Relaxed structures from a DFT study of gaseous ZnCl(NEtMe); name: chloro(ethylmethylamido)zinc

They can include metastable forms and fragments. An ion may have rearranged or come apart. Learned potentials proposed many of the starting structures.

The neutral form of ZnCl(NEtMe) (3 C, 1 Cl, 8 H, 1 N and 1 Zn atoms, singlet), relaxed in ωB97X-D3(BJ):
14
pbc="F F F"
Zn 1.704 0.171 0.912
Cl 3.403 -0.26 2.059
C -0.49 -1.718 0.413
C -0.796 -0.405 -0.296
N 0.252 0.57 -0.083
C 0.014 1.84 -0.734
H -0.397 -1.565 1.503
H 0.451 -2.158 0.038
H -1.285 -2.462 0.254
H -1.769 -0.013 0.067
H -0.931 -0.599 -1.381
H -0.075 1.731 -1.834
H -0.92 2.32 -0.377
H 0.838 2.546 -0.541

The cation of ZnCl(NEtMe) (3 C, 1 Cl, 8 H, 1 N and 1 Zn atoms, charge +1, doublet), relaxed in ωB97X-D3(BJ):
14
pbc="F F F"
Zn 1.715 0.128 0.959
Cl 3.331 -0.326 2.137
C -0.451 -1.703 0.429
C -0.766 -0.452 -0.373
N 0.218 0.586 -0.151
C -0.028 1.883 -0.73
H -0.468 -1.504 1.515
H 0.527 -2.131 0.143
H -1.199 -2.486 0.24
H -1.763 -0.033 -0.133
H -0.785 -0.651 -1.463
H -0.578 1.795 -1.68
H -0.662 2.457 -0.024
H 0.91 2.438 -0.869

The anion of ZnCl(NEtMe) (3 C, 1 Cl, 8 H, 1 N and 1 Zn atoms, charge -1, doublet), relaxed in ωB97X-D3(BJ):
14
pbc="F F F"
Zn 0.021 -0.255 2.529
Cl 1.447 1.45 3.136
C -0.052 1.28 -1.04
C 0.756 0.214 -0.278
N -0.011 -0.588 0.641
C -0.865 -1.547 -0.001
H 0.593 1.857 -1.728
H -0.511 1.981 -0.324
H -0.86 0.827 -1.639
H 1.552 0.73 0.285
H 1.27 -0.434 -1.03
H -1.679 -1.103 -0.622
H -0.3 -2.229 -0.683
H -1.361 -2.182 0.754
